Relaxed structures: Ta3W5

Films of Ta3W5 with (110) faces were cut to different thicknesses. Each has the bulk's composition, and bare surfaces. The in-plane lattice was held at the bulk's, and all atoms relaxed.

Ta3W5 (P4/mmm), relaxed in r2SCAN:
{"group": "P4/mmm", "cell": {"a": 3.202, "c": 12.931}, "sites": [["Ta", "1a", 0, 0, 0], ["Ta", "2h", 0.5, 0.5, 0.3752], ["W", "1b", 0, 0, 0.5], ["W", "2g", 0, 0, 0.2457], ["W", "2h", 0.5, 0.5, 0.1278]]}

Ta3W5 (P4/mmm), relaxed in PBEsol:
{"group": "P4/mmm", "cell": {"a": 3.186, "c": 12.853}, "sites": [["Ta", "1a", 0, 0, 0], ["Ta", "2h", 0.5, 0.5, 0.3751], ["W", "1b", 0, 0, 0.5], ["W", "2g", 0, 0, 0.2461], ["W", "2h", 0.5, 0.5, 0.1275]]}

The (110) surface of Ta3W5 (P4/mmm), 4.5 Å film, relaxed in r2SCAN:
16
Lattice="12.929 0 0 0 4.5288 0 0 0 15.2527" pbc="T T F"
Ta 0 2.264 6.545
W 1.666 0 6.596
Ta 4.86 0 6.558
Ta 8.069 0 6.558
W 11.263 0 6.596
W 3.156 2.264 6.607
W 6.465 2.264 6.57
W 9.773 2.264 6.607
W 3.156 0 8.646
W 9.773 0 8.646
Ta 0 0 8.708
W 6.465 0 8.683
W 1.666 2.264 8.657
Ta 4.86 2.264 8.695
Ta 8.069 2.264 8.695
W 11.263 2.264 8.657

The (110) surface of Ta3W5 (P4/mmm), 4.5 Å film, relaxed in PBEsol:
16
Lattice="12.8527 0 0 0 4.5051 0 0 0 15.2527" pbc="T T F"
Ta 0 2.253 6.548
W 1.651 0 6.603
Ta 4.827 0 6.559
Ta 8.026 0 6.559
W 11.202 0 6.603
W 3.144 2.253 6.61
W 6.426 2.253 6.585
W 9.708 2.253 6.61
W 3.144 0 8.643
W 9.708 0 8.643
W 1.651 2.253 8.65
W 11.202 2.253 8.65
Ta 0 0 8.705
W 6.426 0 8.668
Ta 4.827 2.253 8.694
Ta 8.026 2.253 8.694

The (110) surface of Ta3W5 (P4/mmm), 6.8 Å film, relaxed in r2SCAN:
24
Lattice="12.929 0 0 0 4.5288 0 0 0 17.5053" pbc="T T F"
Ta 4.859 0 6.501
Ta 8.07 0 6.501
Ta 0 2.264 6.487
W 6.465 2.264 6.516
W 1.68 0 6.573
W 11.249 0 6.573
W 3.159 2.264 6.575
W 9.77 2.264 6.575
Ta 0 0 8.753
W 3.187 0 8.753
W 6.465 0 8.753
W 9.742 0 8.753
W 1.64 2.264 8.753
Ta 4.858 2.264 8.753
Ta 8.071 2.264 8.753
W 11.289 2.264 8.753
W 1.68 0 10.932
W 11.249 0 10.932
W 3.159 2.264 10.93
W 9.77 2.264 10.93
Ta 4.859 0 11.004
Ta 8.07 0 11.004
Ta 0 2.264 11.018
W 6.465 2.264 10.99

The (110) surface of Ta3W5 (P4/mmm), 6.8 Å film, relaxed in PBEsol:
24
Lattice="12.8527 0 0 0 4.5051 0 0 0 17.5053" pbc="T T F"
Ta 4.828 0 6.509
Ta 8.025 0 6.509
Ta 0 2.253 6.492
W 6.426 2.253 6.535
W 1.668 0 6.586
W 11.185 0 6.586
W 3.142 2.253 6.587
W 9.711 2.253 6.587
Ta 0 0 8.753
W 3.175 0 8.753
W 6.426 0 8.753
W 9.677 0 8.753
W 1.624 2.253 8.753
Ta 4.826 2.253 8.753
Ta 8.027 2.253 8.753
W 11.229 2.253 8.753
W 1.668 0 10.92
W 11.185 0 10.92
W 3.142 2.253 10.918
W 9.711 2.253 10.918
Ta 4.828 0 10.996
Ta 8.025 0 10.996
Ta 0 2.253 11.014
W 6.426 2.253 10.97

The (110) surface of Ta3W5 (P4/mmm), 9.0 Å film, relaxed in r2SCAN:
32
Lattice="12.929 0 0 0 4.5288 0 0 0 19.758" pbc="T T F"
Ta 4.852 0 6.508
Ta 8.077 0 6.508
Ta 0 2.264 6.515
W 6.465 2.264 6.511
W 1.675 0 6.57
W 11.254 0 6.57
W 3.159 2.264 6.575
W 9.77 2.264 6.575
Ta 0 0 8.737
W 3.191 0 8.743
W 6.465 0 8.734
W 9.738 0 8.743
W 1.646 2.264 8.746
Ta 4.858 2.264 8.734
Ta 8.071 2.264 8.734
W 11.283 2.264 8.746
W 1.646 0 11.012
Ta 4.858 0 11.024
Ta 8.071 0 11.024
W 11.283 0 11.012
Ta 0 2.264 11.021
W 3.191 2.264 11.015
W 6.465 2.264 11.024
W 9.738 2.264 11.015
Ta 0 0 13.243
W 3.159 0 13.183
W 6.465 0 13.247
W 9.77 0 13.183
W 1.675 2.264 13.188
Ta 4.852 2.264 13.25
Ta 8.077 2.264 13.25
W 11.254 2.264 13.188

The (110) surface of Ta3W5 (P4/mmm), 9.0 Å film, relaxed in PBEsol:
32
Lattice="12.8527 0 0 0 4.5051 0 0 0 19.758" pbc="T T F"
Ta 4.821 0 6.523
Ta 8.031 0 6.523
Ta 0 2.253 6.527
W 6.426 2.253 6.537
W 1.662 0 6.591
W 11.19 0 6.591
W 3.144 2.253 6.594
W 9.709 2.253 6.594
Ta 0 0 8.743
W 3.177 0 8.749
W 6.426 0 8.741
W 9.675 0 8.749
Ta 4.827 2.253 8.74
Ta 8.025 2.253 8.74
W 1.632 2.253 8.753
W 11.221 2.253 8.753
W 1.632 0 11.005
Ta 4.827 0 11.018
Ta 8.025 0 11.018
W 11.221 0 11.005
Ta 0 2.253 11.015
W 3.177 2.253 11.009
W 6.426 2.253 11.017
W 9.675 2.253 11.009
Ta 0 0 13.231
W 3.144 0 13.164
W 6.426 0 13.221
W 9.709 0 13.164
W 1.662 2.253 13.167
Ta 4.821 2.253 13.235
Ta 8.031 2.253 13.235
W 11.19 2.253 13.167

The (110) surface of Ta3W5 (P4/mmm), 11.3 Å film, relaxed in r2SCAN:
40
Lattice="12.929 0 0 0 4.5288 0 0 0 22.0107" pbc="T T F"
Ta 4.858 0 6.493
Ta 8.071 0 6.493
Ta 0 2.264 6.514
W 6.465 2.264 6.487
W 1.68 0 6.561
W 11.249 0 6.561
W 3.155 2.264 6.563
W 9.774 2.264 6.563
Ta 0 0 8.736
W 3.187 0 8.735
W 6.465 0 8.718
W 9.742 0 8.735
W 1.649 2.264 8.743
Ta 4.858 2.264 8.726
Ta 8.071 2.264 8.726
W 11.28 2.264 8.743
W 1.655 0 11.005
Ta 4.862 0 11.005
Ta 8.067 0 11.005
W 11.274 0 11.005
Ta 0 2.264 11.005
W 3.186 2.264 11.005
W 6.465 2.264 11.005
W 9.743 2.264 11.005
Ta 0 0 13.274
W 3.187 0 13.275
W 6.465 0 13.292
W 9.742 0 13.275
W 1.649 2.264 13.267
Ta 4.858 2.264 13.285
Ta 8.071 2.264 13.285
W 11.28 2.264 13.267
W 1.68 0 15.45
W 11.249 0 15.45
W 3.155 2.264 15.447
W 9.774 2.264 15.447
Ta 4.858 0 15.518
Ta 8.071 0 15.518
Ta 0 2.264 15.497
W 6.465 2.264 15.523

The (110) surface of Ta3W5 (P4/mmm), 11.3 Å film, relaxed in PBEsol:
40
Lattice="12.8527 0 0 0 4.5051 0 0 0 22.0107" pbc="T T F"
Ta 4.825 0 6.511
Ta 8.028 0 6.511
Ta 0 2.253 6.527
W 6.426 2.253 6.523
W 1.666 0 6.589
W 11.186 0 6.589
W 3.142 2.253 6.587
W 9.711 2.253 6.587
Ta 0 0 8.747
W 3.174 0 8.749
W 6.426 0 8.731
W 9.678 0 8.749
Ta 4.827 2.253 8.738
Ta 8.026 2.253 8.738
W 1.634 2.253 8.756
W 11.219 2.253 8.756
W 1.64 0 11.005
Ta 4.831 0 11.005
Ta 8.022 0 11.005
W 11.213 0 11.005
Ta 0 2.253 11.005
W 3.172 2.253 11.005
W 6.426 2.253 11.005
W 9.68 2.253 11.005
Ta 0 0 13.263
W 3.174 0 13.262
W 6.426 0 13.28
W 9.678 0 13.262
W 1.634 2.253 13.254
Ta 4.827 2.253 13.272
Ta 8.026 2.253 13.272
W 11.219 2.253 13.254
W 1.666 0 15.421
W 11.186 0 15.421
W 3.142 2.253 15.424
W 9.711 2.253 15.424
Ta 4.825 0 15.5
Ta 8.028 0 15.5
Ta 0 2.253 15.484
W 6.426 2.253 15.488
